Relaxed surfaces of TiNbB (Cmcm)

Miller indices refer to the conventional cell with roughly a = 3.3 Å, b = 15.4 Å, c = 3.1 Å. A slab's termination, or an adsorbate's site, needn't be the most stable one. Unless it was free, the lattice is the bulk crystal's, which may come from another functional.

A (010) slab (4 B, 4 Nb and 4 Ti atoms), relaxed in r2SCAN with the first 5 atoms held:
12
Lattice="3.0977 0 0 0 3.2827 0 0 0 28.3986" pbc="T T F"
Nb 0.774 1.641 11.684
Nb 2.323 0 13.304
Ti 0.774 1.641 15.094
B 2.323 0 15.881
B 0.774 0 16.812
Ti 0.774 0 7.503
B 2.323 1.641 8.172
B 0.774 1.641 9.101
Ti 2.323 0 9.894
Ti 2.323 1.641 17.62
Nb 0.774 0 19.361
Nb 2.323 1.641 20.858

A (111) slab (10 B, 10 Nb and 10 Ti atoms), relaxed in r2SCAN:
30
Lattice="4.5136 0 0 -1.1938 7.7864 0 0 0 24.6771" pbc="T T F"
B 4.126 0.16 7.574
Ti 1.872 0.827 7.61
Nb -0.36 2.555 7.7
Nb 1.887 4.217 7.972
Ti -0.422 6.038 8.341
B 1.874 6.807 8.395
B 0.793 7.555 9.66
Ti 4.236 0.576 9.806
Nb 1.983 2.304 9.944
Nb -0.272 3.94 10.134
Ti 1.991 5.678 10.455
B -0.276 6.453 10.609
B 3.179 7.194 11.87
Ti 2.112 0.206 11.993
Nb -0.154 1.974 12.252
Nb 2.132 3.531 12.425
Ti -0.134 5.298 12.684
B 2.119 6.097 12.807
B 1.061 6.838 14.068
Ti 3.307 7.613 14.222
Nb 2.25 1.564 14.543
Nb -0.005 3.201 14.733
Ti 2.256 4.929 14.871
B -0.008 5.736 15.017
B 3.424 6.484 16.283
Ti 1.207 7.253 16.336
Nb 0.092 1.288 16.705
Nb 2.339 2.949 16.978
Ti 0.107 4.678 17.067
B 2.366 5.344 17.103

A (101) slab (20 B, 20 Nb and 20 Ti atoms), relaxed in r2SCAN:
60
Lattice="4.5136 0 0 0 15.4089 0 0 0 24.9185" pbc="T T F"
Nb 0.619 2.993 7.382
Nb 2.875 4.711 7.382
Ti 2.906 1.242 7.501
Ti 0.649 6.462 7.501
B 0.649 0.587 7.561
B 2.906 7.118 7.561
Nb 3.968 10.727 8.446
Nb 1.711 12.387 8.446
B 3.966 8.129 8.532
B 1.709 14.984 8.532
Ti 1.745 8.905 8.591
Ti 4.002 14.208 8.591
Nb 2.789 3.046 9.616
Nb 0.532 4.659 9.616
B 2.787 0.499 9.68
Ti 0.532 1.31 9.704
Ti 2.789 6.394 9.704
B 0.53 7.206 9.68
Ti 3.849 8.952 10.738
Nb 1.597 10.713 10.653
Nb 3.854 12.4 10.653
Ti 1.592 14.161 10.738
B 1.6 8.155 10.778
B 3.856 14.958 10.778
B 0.4 0.472 11.917
Ti 2.66 1.281 11.925
Nb 0.408 3.068 11.942
Nb 2.665 4.636 11.942
Ti 0.403 6.423 11.925
B 2.657 7.232 11.917
B 3.721 8.177 13.001
Ti 1.461 8.985 12.993
Nb 3.713 10.772 12.976
Nb 1.456 12.341 12.976
Ti 3.718 14.128 12.993
B 1.464 14.937 13.001
B 2.522 0.45 14.141
B 0.265 7.254 14.141
Ti 0.272 1.248 14.18
Ti 2.529 6.457 14.18
Nb 2.524 3.009 14.266
Nb 0.267 4.696 14.266
B 1.334 8.203 15.239
Ti 3.589 9.014 15.214
Ti 1.332 14.099 15.214
B 3.591 14.91 15.239
Nb 1.333 10.75 15.302
Nb 3.589 12.363 15.302
Ti 2.376 1.201 16.328
Ti 0.119 6.503 16.328
B 0.156 0.425 16.387
B 2.412 7.28 16.387
Nb 0.154 3.022 16.472
Nb 2.41 4.682 16.472
B 3.472 8.291 17.357
Ti 1.215 8.947 17.418
Ti 3.472 14.166 17.418
B 1.215 14.822 17.357
Nb 3.503 10.698 17.536
Nb 1.246 12.416 17.536

A (150) slab (10 B, 10 Nb and 10 Ti atoms), relaxed in r2SCAN:
30
Lattice="3.0977 0 0 0 11.2566 0 0 0 24.4459" pbc="T T F"
B 0.774 6.31 7.639
Nb 2.323 1.275 7.712
Ti 0.774 3.922 7.748
Nb 0.774 10.401 7.732
B 2.323 5.703 7.978
Ti 2.323 8.04 7.999
B 0.774 8.715 9.661
Nb 2.323 3.89 9.926
Ti 0.774 6.341 9.899
Nb 0.774 1.527 9.97
Ti 2.323 10.437 10.179
B 2.323 8.078 10.345
B 0.774 11.084 11.876
Ti 0.774 8.736 12.05
Nb 0.774 3.96 12.199
Nb 2.323 6.323 12.247
Ti 2.323 1.548 12.396
B 2.323 10.456 12.57
B 0.774 2.205 14.101
Ti 0.774 11.103 14.267
Ti 2.323 3.942 14.547
Nb 0.774 6.394 14.52
Nb 2.323 8.756 14.476
B 2.323 1.569 14.785
Ti 0.774 2.244 16.447
B 0.774 4.58 16.468
Ti 2.323 6.361 16.697
Nb 0.774 9.009 16.734
Nb 2.323 11.139 16.714
B 2.323 3.974 16.807
